Relaxed surfaces of MgIn5 (I4/mcm)

Miller indices refer to the conventional cell with roughly a = 7.4 Å, c = 11.7 Å. A slab's termination, or an adsorbate's site, needn't be the most stable one. Unless it was free, the lattice is the bulk crystal's, which may come from another functional.

A (213) slab (50 In and 10 Mg atoms), relaxed in r2SCAN+rVV10 with the first 21 atoms held:
60
Lattice="7.8034 0 0 3.3306 15.7735 0 0 0 26.1908" pbc="T T F"
In 7.803 14.829 10.912
In 3.928 6.917 11.011
In 7.354 3.217 11.055
In 2.585 1.593 11.273
Mg 2.236 9.414 11.536
In 4.922 13.617 11.514
In 4.473 3.999 12.16
In 7.354 10.154 12.805
Mg 10.04 14.357 12.784
In 6.361 6.404 13.046
In 5.017 1.08 13.309
In 1.591 4.78 13.265
In 4.473 8.942 13.407
In 0.598 1.03 13.506
In 7.354 13.103 13.55
In 2.585 11.479 13.768
Mg 6.709 3.526 14.031
In 9.395 7.729 14.009
In 4.473 13.885 14.655
In 4.024 4.267 15.3
Mg 6.709 8.469 15.278
Mg 5.592 10.142 7.709
In 2.886 6.493 8.011
In 9.289 14.563 7.958
In 7.936 5.035 8.179
In 3.869 12.608 8.346
In 1.245 2.173 8.359
In 7.072 12.592 8.473
In 4.47 1.404 8.614
In 2.874 9.518 8.563
In 6.003 7.388 8.775
Mg 5.49 15.16 8.828
In 5.123 4.279 8.993
In 7.831 9.824 9.606
Mg 2.298 4.393 10.215
In 7.416 0.244 10.329
In 9.608 12.255 10.623
In 8.42 6.89 10.823
In 4.993 10.665 10.827
In 3.078 0.468 15.378
In 4.949 10.938 15.778
In 9.377 14.404 15.758
In 1.194 2.921 15.969
In 3.948 7.238 15.975
In 8.349 10.994 15.989
In 7.252 5.598 16.125
In 6.16 1.779 16.505
Mg 6.565 13.472 16.658
In 8.874 8.11 17.262
In 1.968 5.21 17.939
In 3.755 13.45 17.866
In 1.382 0.503 18.024
Mg 3.577 2.654 17.975
In 2.935 10.408 18.133
In 5.195 5.194 18.315
In 6.028 8.285 18.258
In 7.859 15.655 18.334
In 8.739 12.731 18.685
In 5.984 11.282 18.775
Mg 3.33 7.606 19.073

A (103) slab (80 In and 16 Mg atoms), relaxed in r2SCAN+rVV10 with the first 38 atoms held:
96
Lattice="12.8395 0 0 4.0484 13.8394 0 0 0 28.2264" pbc="T T F"
In 7.461 5.329 11.521
In 9.485 12.249 11.521
In 10.633 5.522 11.718
In 12.657 12.441 11.718
Mg 10.845 0.584 12.385
In 1.058 0.811 12.355
In 8.396 2.42 12.415
Mg 12.869 7.503 12.385
In 3.082 7.731 12.355
In 10.42 9.34 12.415
In 13.684 4.629 13.052
In 15.708 11.549 13.052
In 3.413 2.758 13.249
In 5.437 9.677 13.249
In 5.981 0.886 13.446
In 8.005 7.806 13.446
In 11.269 3.095 14.083
In 5.768 4.704 14.143
Mg 8.82 4.932 14.113
In 13.293 10.015 14.083
In 7.792 11.624 14.143
Mg 10.845 11.851 14.113
In 11.056 6.913 14.78
In 13.08 13.833 14.78
In 12.204 0.186 14.977
In 14.228 7.106 14.977
In 2.536 0.378 15.174
In 4.56 7.298 15.174
Mg 4.772 2.36 15.841
In 7.824 2.587 15.811
Mg 6.796 9.28 15.841
In 9.849 9.507 15.811
In 2.323 4.197 15.872
In 4.347 11.116 15.872
In 7.612 6.406 16.508
In 9.636 13.325 16.508
In 10.18 4.534 16.706
In 12.204 11.454 16.706
In 4.19 1.691 7.59
In 13.725 3.401 7.681
In 15.563 10.205 7.782
In 5.38 11.562 8.165
In 3.585 4.622 8.283
In 11.511 5.257 8.409
In 13.312 11.984 8.528
Mg 6.248 5.807 8.636
Mg 8.097 12.672 8.664
In 6.752 0.075 8.755
In 1.505 0.676 8.843
In 8.926 6.962 8.943
In 3.651 7.579 8.887
In 10.597 10.747 9.044
In 7.701 9.791 9.178
Mg 9.027 3.908 9.294
In 9.432 1.012 9.713
In 6.218 3.011 9.657
In 11.602 8.052 9.724
In 14.087 6.034 10.036
In 16.025 12.948 10.037
In 11.884 2.819 10.543
Mg 2.073 3.169 10.59
Mg 4.159 10.115 10.597
In 13.994 9.776 10.723
In 4.222 1.071 10.841
In 6.14 7.912 10.835
In 4.331 5.127 11.393
In 6.397 12.073 11.356
In 12.708 2.698 16.846
In 14.718 9.638 16.844
In 12.691 6.014 17.41
In 14.647 13.026 17.368
In 5.126 4.865 17.634
Mg 2.741 6.762 17.602
In 7.092 11.799 17.553
Mg 4.71 13.669 17.651
In 2.934 1.761 18.172
In 5.038 8.619 18.199
In 6.071 2.007 18.541
In 8.166 9.029 18.525
In 10.035 1.915 18.578
In 12.235 8.573 18.814
Mg 8.088 4.142 18.917
In 10.353 10.919 19.221
In 1.787 4.391 19.315
In 9.831 6.677 19.28
In 3.875 11.197 19.335
In 11.969 13.633 19.348
Mg 11.479 4.293 19.615
Mg 13.552 11.106 19.606
In 8.753 13.405 19.788
In 6.761 6.612 19.89
In 13.119 1.875 19.999
In 15.158 8.663 19.972
In 3.893 6.163 20.492
In 5.875 13.13 20.519
In 15.104 13.535 20.604

A (323) slab (60 In and 12 Mg atoms), relaxed in r2SCAN+rVV10 with the first 27 atoms held:
72
Lattice="12.8395 0 0 -3.4127 13.4144 0 0 0 25.2413" pbc="T T F"
In 11.905 2.537 10.736
In 8.097 5.935 10.838
In 4.289 9.333 10.939
In 11.269 5.904 11.112
Mg 5.408 0.711 11.283
In 1.48 4.307 11.268
In 8.46 0.879 11.44
In -0.694 8.902 11.729
In 6.404 3.511 12.018
In 0.544 0.083 12.191
Mg 9.456 3.679 12.175
In 0.182 11.9 12.347
In 7.162 8.472 12.519
In 3.354 11.87 12.621
In 2.959 1.853 12.722
In 6.526 11.839 12.895
Mg 0.665 6.646 13.066
In 9.577 10.242 13.051
In 3.717 6.814 13.223
In 10.815 1.422 13.512
In 1.661 9.446 13.801
In 8.641 6.018 13.973
Mg 4.713 9.613 13.958
In 11.692 4.42 14.13
In 5.832 0.992 14.302
In 2.024 4.39 14.404
In -1.784 7.788 14.505
Mg 11.351 2.113 7.601
In 9.317 6.281 7.806
In 6.417 5.074 8.029
In 4.055 7.701 8.038
In 1.428 2.476 8.119
In 5.309 10.481 8.131
In -0.685 4.988 8.325
Mg 2.372 5.333 8.461
In 6.67 1.88 8.739
In 6.131 13.394 8.668
In 9.245 3.457 9.143
Mg 6.815 8.098 9.223
In 9.261 13.396 9.152
In 0.695 10.396 9.295
In 3.141 12.158 9.315
In 3.052 0.051 9.463
In 4.027 3.116 9.826
In 9.746 8.472 9.823
In 7.624 10.915 10.191
Mg -2.096 11.156 10.286
In 1.768 7.586 10.375
In 4.926 5.987 10.666
In 5.167 4.309 14.563
In 8.373 2.728 14.843
Mg 8.856 12.566 14.975
In 0.6 1.791 15.145
In -0.813 12.73 15.094
In 6.048 7.207 15.433
In 7.162 10.206 15.671
In 3.591 11.668 15.854
In 6.083 13.24 16.036
Mg 3.365 2.199 16.087
In -2.504 10.319 16.133
In 0.846 6.67 16.167
In 3.341 8.451 16.446
In 0.664 10.297 16.687
Mg 7.727 4.987 16.76
In 10.938 2.31 16.944
In 10.822 5.332 16.978
In 8.706 7.828 17.111
In 6.154 2.562 17.195
In 3.792 5.232 17.25
In 1.439 13.222 17.167
In 0.935 3.825 17.522
Mg -1.191 8.174 17.636

A (101) slab (40 In and 8 Mg atoms), relaxed in r2SCAN+rVV10 with the first 18 atoms held:
48
Lattice="7.8034 0 0 -1.1423 12.7886 0 0 0 26.6489" pbc="T T F"
In 4.024 0.756 11.705
In -0.449 7.15 11.705
In 4.473 5.799 11.786
In 0 12.194 11.786
In 1.591 4.448 11.867
In 4.922 10.842 11.867
In 7.058 1.601 13.108
In 2.585 7.995 13.108
Mg 6.709 4.634 13.324
Mg 2.236 11.029 13.324
In 4.024 3.181 13.541
In -0.449 9.575 13.541
In 1.687 0.334 14.782
In 5.017 6.728 14.782
In 5.071 0.211 14.944
In 1.142 3.47 14.863
In 0.598 6.605 14.944
In 4.473 9.864 14.863
In -0.213 2.712 7.84
In 2.744 9.165 7.906
In 4.663 2.128 8.169
Mg 5.427 10.483 8.366
In -0.181 8.373 8.481
In 0.166 11.763 8.639
In 3.03 12.116 8.824
In 0.002 5.423 8.943
In 3.142 4.456 8.997
Mg 6.736 0.493 10.007
In 1.77 1.878 9.992
Mg 2.25 7.001 10.09
In 4.939 8.263 10.151
In 6.076 3.407 10.69
In 1.537 9.789 10.778
In 5.973 3.403 15.863
In 1.52 9.808 15.882
In 2.826 5.268 16.588
In 6.347 11.815 16.612
Mg 3.258 2.222 16.691
Mg 6.64 8.615 16.659
In 7.234 5.769 17.821
In 2.296 12.307 17.859
In 0.582 2.961 17.987
In 4.09 9.897 17.996
In 5.937 1.171 18.15
Mg 4.527 6.988 18.216
In 1.594 7.759 18.213
In 4.833 4.002 18.771
In 0.207 10.44 18.822

A (314) slab (60 In and 12 Mg atoms), relaxed in r2SCAN+rVV10 with the first 26 atoms held:
72
Lattice="7.8034 0 0 -1.1423 21.8042 0 0 0 24.9788" pbc="T T F"
In 0.545 6.505 10.589
In 3.928 6.433 10.78
In 1.888 11.824 10.938
In 4.922 10.186 10.969
In 2.882 15.577 11.128
In 4.473 3.401 11.587
Mg 2.236 8.852 11.587
In 0 14.303 11.587
Mg 5.567 19.755 11.587
In 4.922 13.03 12.046
In 5.915 16.783 12.236
In 2.882 18.421 12.205
In 5.017 0.37 12.394
In 0.598 0.298 12.585
In 6.361 5.689 12.743
In 1.591 4.051 12.774
In -0.449 9.443 12.933
Mg 6.709 2.718 13.392
In 4.473 8.169 13.392
Mg 2.236 13.62 13.392
In 0 19.071 13.392
In 1.591 6.896 13.851
In 2.585 10.649 14.041
In -0.449 12.287 14.009
In 0.545 16.04 14.199
In 3.928 15.968 14.389
In 1.165 2.041 7.677
In 0.158 4.954 7.713
In 2.889 6.37 7.707
In 2.225 18.327 7.658
In 4.369 1.364 7.949
Mg 5.604 10.154 7.906
Mg 1.021 21.061 7.858
In 2.89 15.356 8.047
In 5.147 4.193 8.413
In 5.965 7.25 8.588
In 2.888 9.271 8.628
In 3.875 12.498 8.717
In -0.603 12.478 9.027
In 0.247 16.397 9.24
In 4.873 17.774 9.338
In 6.187 21.789 9.348
Mg 5.538 14.895 9.621
Mg 2.323 4.048 9.676
In 0.032 9.529 9.716
In 3.364 20.547 9.747
In 0.411 19.259 10.243
In 7.351 2.978 10.401
In 2.565 1.139 10.578
In 1.908 21.334 14.401
In 4.925 19.495 14.578
In 4.062 3.213 14.736
In 1.109 1.925 15.232
In 4.441 12.943 15.263
Mg 2.15 18.424 15.303
Mg 6.738 7.577 15.358
In 6.09 0.683 15.631
In 7.403 4.699 15.641
In 4.226 6.075 15.739
In 5.076 9.995 15.952
In 0.598 9.974 16.262
In 1.585 13.202 16.351
In 6.311 15.222 16.391
In -0.674 18.28 16.566
In 1.583 7.116 16.932
In 0.104 21.109 17.03
Mg 3.452 1.412 17.121
Mg 6.673 12.318 17.073
In 2.248 4.146 17.321
In 1.584 16.103 17.271
In 4.315 17.519 17.266
In 3.308 20.431 17.301

A (213) slab (50 In and 10 Mg atoms), relaxed in r2SCAN+rVV10 with the first 24 atoms held:
60
Lattice="7.8034 0 0 3.3306 15.7735 0 0 0 26.5959" pbc="T T F"
In 4.473 3.999 11.055
In 7.354 10.154 11.7
Mg 10.04 14.357 11.678
In 6.361 6.404 11.941
In 5.017 1.08 12.203
In 1.591 4.78 12.16
In 4.473 8.942 12.302
In 0.598 1.03 12.401
In 7.354 13.103 12.444
In 2.585 11.479 12.663
Mg 6.709 3.526 12.926
In 9.395 7.729 12.904
In 4.473 13.885 13.55
In 4.024 4.267 14.195
Mg 6.709 8.469 14.173
In 3.03 0.516 14.436
In 5.017 10.966 14.698
In 9.395 14.666 14.655
In 1.142 3.054 14.797
In 4.024 7.216 14.939
In 8.401 10.916 14.896
In 7.058 5.592 15.158
In 6.064 1.842 15.399
Mg 6.709 13.412 15.421
In 7.474 6.346 7.015
In 2.805 10.395 7.366
In 4.982 8.286 7.742
In 3.67 13.34 7.663
In 4.911 5.004 7.771
In 6.739 12.652 7.897
Mg 5.504 15.673 8.15
Mg 2.051 4.808 8.303
In 7.707 9.644 8.315
In 4.491 2.032 8.365
In 7.187 0.449 9.124
In 7.189 3.99 9.553
In 9.337 12.277 9.666
In 5.029 10.759 9.774
In 8.418 7.045 9.858
In 7.754 14.955 9.861
In 1.877 2.294 10.072
In 3.708 6.766 10.116
Mg 2.303 9.448 10.317
In 4.974 13.69 10.557
In 8.943 7.961 15.99
In 4.126 15.013 16.559
In 2.198 5.071 16.921
In 2.686 10.351 17.005
In 5.816 8.848 17.208
In 7.279 15.628 17.424
Mg 4.71 12.287 17.524
In 9.543 13.425 17.549
In 1.694 1.907 17.584
Mg 4.438 2.988 17.573
In 5.215 5.875 17.686
In 7.464 11.346 17.83
In 7.337 3.891 18.331
Mg 3.035 7.753 18.312
In 6.664 0.901 18.492
In 8.007 6.864 18.813
